Relaxed crystal structures

LiVMo2S6 (P63/mcm), relaxed in r2SCAN:
{"group": "P6_3/mcm", "cell": {"a": 5.536, "c": 13.339}, "sites": [["Li", "2b", 0, 0, 0], ["V", "2a", 0, 0, 0.25], ["Mo", "4c", "1/3", "2/3", 0.25], ["S", "12k", 0.3275, 0, 0.1362]]}

LiVMoS4 (Pmma), relaxed in r2SCAN:
{"group": "Pmma", "cell": {"a": 13.078, "b": 3.208, "c": 5.556}, "sites": [["Li", "2a", 0, 0, 0], ["V", "2e", 0.25, 0, 0.0179], ["Mo", "2f", 0.25, 0.5, 0.508], ["S", "4i", 0.1336, 0, 0.3406], ["S", "4j", 0.1367, 0.5, 0.8513]]}

CuVMoS4 (P21/c), relaxed in r2SCAN:
{"group": "P2_1/c", "cell": {"a": 6.447, "b": 5.574, "c": 13.326, "beta": 103.9}, "sites": [["Cu", "4e", 0.7745, 0.8362, 0.0344], ["V", "4e", 0.8755, 0.8313, 0.2484], ["Mo", "4e", 0.3761, 0.8335, 0.2506], ["S", "4e", 0.3099, 0.1691, 0.1345], ["S", "4e", 0.8237, 0.1726, 0.1341], ["S", "4e", 0.436, 0.1659, 0.3688], ["S", "4e", 0.9297, 0.1561, 0.3653]]}

CuVMo3S8 (Pnma), relaxed in r2SCAN:
{"group": "Pnma", "cell": {"a": 12.994, "b": 6.408, "c": 11.091}, "sites": [["Cu", "4c", 0.0314, 0.25, 0.1709], ["V", "4c", 0.2462, 0.25, 0.167], ["Mo", "4c", 0.2516, 0.25, 0.6704], ["Mo", "8d", 0.2501, -0.0051, 0.4184], ["S", "4c", 0.1317, 0.25, 0.3392], ["S", "4c", 0.1295, 0.75, 0.3366], ["S", "4c", 0.1306, 0.25, 0.8336], ["S", "4c", 0.1367, 0.75, 0.8289], ["S", "8d", 0.1357, 0.5072, 0.5884], ["S", "8d", 0.1295, 0.503, 0.0835]]}

AlV3Mo6S18 (P63/mmc), relaxed in r2SCAN:
{"group": "P6_3/mmc", "cell": {"a": 9.571, "c": 12.467}, "sites": [["Al", "2a", 0, 0, 0], ["V", "6h", 0.1136, 0.2272, 0.25], ["Mo", "6h", 0.4453, 0.8906, 0.25], ["Mo", "6h", 0.7762, 0.5524, 0.25], ["S", "12k", 0.8928, 0.7856, 0.1303], ["S", "12k", 0.556, 0.112, 0.1256], ["S", "12k", 0.2207, 0.4414, 0.1275]]}

MgV2Mo6S16 (Pnnm), relaxed in r2SCAN:
{"group": "Pnnm", "cell": {"a": 13.182, "b": 11.065, "c": 6.391}, "sites": [["Mg", "2a", 0, 0, 0], ["V", "4g", 0.2503, 0, 0], ["Mo", "4g", 0.2509, 0.5021, 0], ["Mo", "8h", 0.2497, 0.2489, 0.2532], ["S", "4g", 0.1342, 0.1654, 0], ["S", "4g", 0.3686, 0.6679, 0], ["S", "4g", 0.1322, 0.6654, 0], ["S", "4g", 0.3644, 0.1623, 0], ["S", "8h", 0.1355, 0.4192, 0.2553], ["S", "8h", 0.1343, 0.9169, 0.2469]]}

Cu2V2Mo7S18 (C2/m), relaxed in r2SCAN:
{"group": "C2/m", "cell": {"a": 16.627, "b": 9.606, "c": 12.992, "beta": 89.99}, "sites": [["Cu", "4i", 0.7799, 0, 0.0318], ["Cu", "4i", 0.1129, 0, 0.4682], ["V", "4i", 0.7774, 0, 0.2473], ["V", "4i", 0.1105, 0, 0.2525], ["Mo", "4i", 0.4452, 0, 0.2497], ["Mo", "8j", 0.7804, 0.3309, 0.2496], ["Mo", "8j", 0.1122, 0.3347, 0.2499], ["Mo", "8j", 0.4454, 0.3303, 0.25], ["S", "4i", 0.8918, 0, 0.1322], ["S", "4i", 0.22, 0, 0.1362], ["S", "4i", 0.5564, 0, 0.1303], ["S", "8j", 0.8904, 0.3337, 0.1299], ["S", "8j", 0.2223, 0.331, 0.13], ["S", "8j", 0.558, 0.3377, 0.1346], ["S", "4i", 0.8862, 0, 0.3638], ["S", "4i", 0.2249, 0, 0.3673], ["S", "4i", 0.5566, 0, 0.3691], ["S", "8j", 0.89, 0.3339, 0.3696], ["S", "8j", 0.2249, 0.3389, 0.3653], ["S", "8j", 0.5559, 0.3302, 0.3695]]}

CuVMo3S8 (Pnnm), relaxed in r2SCAN:
{"group": "Pnnm", "cell": {"a": 13.105, "b": 11.09, "c": 6.406}, "sites": [["Cu", "4g", 0.0335, 0.1683, 0], ["V", "4g", 0.2461, 0.1675, 0], ["Mo", "4g", 0.2516, 0.6679, 0], ["Mo", "8h", 0.2499, 0.4171, 0.2511], ["S", "4g", 0.1305, 0.3383, 0], ["S", "4g", 0.3681, 0.8354, 0], ["S", "4g", 0.133, 0.8324, 0], ["S", "4g", 0.3634, 0.3277, 0], ["S", "8h", 0.1366, 0.5874, 0.2576], ["S", "8h", 0.1306, 0.0821, 0.2535]]}

Li2V2Mo3S10 (Cmcm), relaxed in r2SCAN:
{"group": "Cmcm", "cell": {"a": 16, "b": 5.545, "c": 13.232}, "sites": [["Li", "8e", 0.3965, 0, 0], ["V", "8g", 0.3994, 0.008, 0.25], ["Mo", "4c", 0, 0.0004, 0.25], ["Mo", "8g", 0.1997, 0.0051, 0.25], ["S", "8f", 0, 0.3439, 0.1375], ["S", "16h", 0.1984, 0.3414, 0.1356], ["S", "16h", 0.3999, 0.333, 0.135]]}

LiVMoS4 (Pmma), relaxed in HSE06:
{"group": "Pmma", "cell": {"a": 13.154, "b": 3.171, "c": 5.495}, "sites": [["Li", "2a", 0, 0, 0], ["V", "2e", 0.25, 0, 0.02], ["Mo", "2f", 0.25, 0.5, 0.5093], ["S", "4i", 0.1348, 0, 0.3414], ["S", "4j", 0.138, 0.5, 0.8536]]}

CuVMo3S8 (R3m), relaxed in r2SCAN:
{"group": "R3m", "cell": {"a": 6.8, "c": 17.122}, "sites": [["Cu", "3a", 0, 0, 0], ["V", "3a", 0, 0, 0.6223], ["Mo", "9b", 0.8041, 0.6082, 0.8017], ["S", "3a", 0, 0, 0.37], ["S", "9b", 0.4937, 0.9874, 0.8841], ["S", "3a", 0, 0, 0.8688], ["S", "9b", 0.1571, 0.3142, 0.7175]]}

CuVMo3S8 (P21/c), relaxed in r2SCAN:
{"group": "P2_1/c", "cell": {"a": 12.817, "b": 5.546, "c": 13.316, "beta": 103.98}, "sites": [["Cu", "4e", 0.8867, 0.8345, 0.0336], ["V", "4e", 0.9378, 0.8308, 0.248], ["Mo", "4e", 0.1906, 0.8292, 0.251], ["Mo", "4e", 0.4375, 0.8349, 0.2504], ["Mo", "4e", 0.685, 0.8387, 0.2496], ["S", "4e", 0.1563, 0.1696, 0.1356], ["S", "4e", 0.6555, 0.1673, 0.1286], ["S", "4e", 0.9113, 0.1722, 0.1336], ["S", "4e", 0.4075, 0.1684, 0.1303], ["S", "4e", 0.2193, 0.1659, 0.3689], ["S", "4e", 0.7165, 0.1681, 0.37], ["S", "4e", 0.9643, 0.1548, 0.3654], ["S", "4e", 0.4687, 0.1688, 0.37]]}
